Relaxed surfaces of ZrCuSi2 (P4/nmm)

Miller indices refer to the conventional cell with roughly a = 3.7 Å, c = 9.1 Å. A slab's termination, or an adsorbate's site, needn't be the most stable one. Unless it was free, the lattice is the bulk crystal's, which may come from another functional.

A (100) slab (4 Cu, 8 Si and 4 Zr atoms), relaxed in RPBE:
16
Lattice="3.7248 0 0 0 9.1833 0 0 0 20.5873" pbc="T T F"
Si 0.931 1.185 7.39
Zr 0.931 6.797 7.632
Cu 2.794 9.045 7.576
Si 2.794 4.749 7.682
Zr 2.794 2.451 9.199
Si 0.931 4.636 9.328
Cu 0.931 9.119 9.432
Si 2.794 7.464 9.45
Si 0.931 1.72 11.137
Cu 2.794 0.064 11.155
Si 2.794 4.547 11.259
Zr 0.931 6.733 11.388
Si 0.931 4.435 12.905
Cu 0.931 0.138 13.011
Zr 2.794 2.386 12.955
Si 2.794 7.998 13.198

A (100) slab with H added as an adsorbate (8 Cu, 1 H, 16 Si and 8 Zr atoms), relaxed in RPBE with the first 16 atoms held:
33
Lattice="7.4497 0 0 0 9.1833 0 0 0 20.5873" pbc="T T F"
Si 0.931 1.185 6.14
Si 4.656 1.185 6.14
Cu 2.794 9.045 6.326
Cu 6.518 9.045 6.326
Si 2.794 4.749 6.432
Si 6.518 4.749 6.432
Zr 0.931 6.797 6.382
Zr 4.656 6.797 6.382
Zr 2.794 2.451 7.949
Zr 6.518 2.451 7.949
Si 0.931 4.636 8.078
Si 4.656 4.636 8.078
Si 2.794 7.464 8.2
Si 6.518 7.464 8.2
Cu 0.931 9.119 8.182
Cu 4.656 9.119 8.182
Si 0.931 1.707 9.832
Cu 2.78 0.073 9.929
Cu 6.532 0.072 9.929
Si 4.656 1.736 9.914
Si 2.796 4.542 10.019
Si 6.517 4.543 10.018
Zr 4.656 6.715 10.126
Zr 0.932 6.76 10.161
Cu 4.658 0.14 11.75
Zr 2.717 2.37 11.726
Zr 6.596 2.371 11.726
Si 4.656 4.415 11.674
Si 0.932 4.477 11.655
Cu 0.931 0.055 11.912
Si 2.848 7.931 11.915
Si 6.466 7.927 11.914
H 0.931 1.553 12.734

A (100) slab with H added as an adsorbate (8 Cu, 1 H, 16 Si and 8 Zr atoms), relaxed in RPBE with the first 16 atoms held:
33
Lattice="7.4497 0 0 0 9.1833 0 0 0 20.5873" pbc="T T F"
Si 0.931 1.185 6.14
Si 4.656 1.185 6.14
Cu 2.794 9.045 6.326
Cu 6.518 9.045 6.326
Si 2.794 4.749 6.432
Si 6.518 4.749 6.432
Zr 0.931 6.797 6.382
Zr 4.656 6.797 6.382
Zr 2.794 2.451 7.949
Zr 6.518 2.451 7.949
Si 0.931 4.636 8.078
Si 4.656 4.636 8.078
Si 2.794 7.464 8.2
Si 6.518 7.464 8.2
Cu 0.931 9.119 8.182
Cu 4.656 9.119 8.182
Cu 6.518 0.056 9.895
Si 0.941 1.688 9.883
Si 4.646 1.688 9.883
Si 6.518 4.547 10.02
Si 2.794 4.569 10.002
Cu 2.794 9.181 9.985
Zr 0.9 6.738 10.122
Zr 4.687 6.738 10.122
Zr 6.518 2.344 11.684
Zr 2.794 2.428 11.695
Si 0.928 4.458 11.665
Si 4.66 4.458 11.665
Cu 1.003 0.092 11.754
Cu 4.585 0.092 11.754
Si 6.518 8.058 11.986
Si 2.794 7.718 12.053
H 2.794 7.414 13.528

A (100) slab with N added as an adsorbate (8 Cu, 1 N, 16 Si and 8 Zr atoms), relaxed in RPBE with the first 16 atoms held:
33
Lattice="7.4497 0 0 0 9.1833 0 0 0 20.5873" pbc="T T F"
Si 0.931 1.185 6.14
Si 4.656 1.185 6.14
Cu 2.794 9.045 6.326
Cu 6.518 9.045 6.326
Si 2.794 4.749 6.432
Si 6.518 4.749 6.432
Zr 0.931 6.797 6.382
Zr 4.656 6.797 6.382
Zr 2.794 2.451 7.949
Zr 6.518 2.451 7.949
Si 0.931 4.636 8.078
Si 4.656 4.636 8.078
Si 2.794 7.464 8.2
Si 6.518 7.464 8.2
Cu 0.931 9.119 8.182
Cu 4.656 9.119 8.182
Si 4.656 1.669 9.849
Cu 2.771 0.078 9.919
Cu 6.541 0.078 9.919
Si 0.931 1.738 9.959
Si 2.801 4.527 9.983
Si 6.511 4.526 9.983
Zr 0.931 6.721 10.136
Zr 4.657 6.753 10.13
Si 0.931 4.394 11.635
Cu 4.655 0.04 11.703
Cu 0.933 0.167 11.792
Zr 2.964 2.441 11.792
Zr 6.349 2.439 11.792
Si 4.656 4.712 11.752
Si 2.76 7.956 11.94
Si 6.552 7.962 11.942
N 4.656 3.296 12.774

A (100) slab with N added as an adsorbate (8 Cu, 1 N, 16 Si and 8 Zr atoms), relaxed in RPBE with the first 16 atoms held:
33
Lattice="7.4497 0 0 0 9.1833 0 0 0 20.5873" pbc="T T F"
Si 0.931 1.185 6.14
Si 4.656 1.185 6.14
Cu 2.794 9.045 6.326
Cu 6.518 9.045 6.326
Si 2.794 4.749 6.432
Si 6.518 4.749 6.432
Zr 0.931 6.797 6.382
Zr 4.656 6.797 6.382
Zr 2.794 2.451 7.949
Zr 6.518 2.451 7.949
Si 0.931 4.636 8.078
Si 4.656 4.636 8.078
Si 2.794 7.464 8.2
Si 6.518 7.464 8.2
Cu 0.931 9.119 8.182
Cu 4.656 9.119 8.182
Si 0.931 1.714 9.824
Cu 2.78 0.105 9.95
Cu 6.532 0.105 9.95
Si 4.656 1.782 9.999
Si 2.794 4.515 10.018
Si 6.518 4.515 10.018
Zr 4.656 6.688 10.135
Zr 0.931 6.786 10.154
Si 0.931 4.581 11.649
Cu 4.656 0.12 11.706
Si 4.656 4.365 11.687
Zr 2.531 2.293 11.931
Zr 6.781 2.293 11.931
Si 2.863 7.845 11.887
Si 6.449 7.846 11.887
Cu 0.931 9.084 12.1
N 0.931 1.67 12.986
